Relaxed structures from a DFT study of the aqueous half-reaction [CuF3(H2O)3]⁻ + e⁻ ⇌ [CuF3]²⁻ + 3 H2O

They can include metastable forms and fragments. Learned potentials proposed many of the starting structures.

A dissolved species (1 Cu and 3 F atoms, charge -2, singlet), relaxed in B3LYP-D4 in a continuum of water:
4
pbc="F F F"
Cu 0.184 0.183 0.342
F -0.633 1.896 0.235
F -0.801 -0.794 -1.49
F 1.25 -1.284 0.913

A dissolved species with 12 outer waters (1 Cu, 3 F, 24 H and 12 O atoms, charge -2, singlet), relaxed in B3LYP-D4 in a continuum of water:
40
pbc="F F F"
Cu 0.764 1.108 -0.533
F -0.01 2.842 -0.154
F -0.846 0.32 -1.9
F 1.921 -0.418 -0.35
O 1.078 -2.902 -0.972
H 0.254 -2.733 -1.489
H 1.425 -2 -0.78
O -1.473 1.951 1.923
H -0.905 2.376 1.239
H -2.056 2.658 2.238
O -2.454 3.344 -1.2
H -2.894 2.506 -0.981
H -1.538 3.205 -0.868
O 3.599 -1.826 3.054
H 3.652 -2.793 3.011
H 2.661 -1.611 2.814
O 1.123 -1.04 2.211
H 0.52 -1.801 2.029
H 1.408 -0.761 1.314
O 1.852 4.712 0.161
H 1.14 4.038 0.044
H 1.382 5.556 0.23
O -1.323 -2.243 -2.182
H -1.908 -2.393 -1.411
H -1.139 -1.267 -2.141
O -2.777 -2.228 0.274
H -3.671 -2.553 0.457
H -2.847 -1.236 0.221
O -0.402 -3.196 1.379
H 0.148 -3.205 0.559
H -1.278 -2.874 1.069
O -2.752 0.45 -0.094
H -2.357 0.927 0.67
H -2.032 0.432 -0.778
O -0.352 2 -3.845
H -0.539 1.348 -3.118
H 0.377 1.605 -4.345
O 4.443 -0.669 0.589
H 3.55 -0.541 0.199
H 4.256 -1.09 1.455
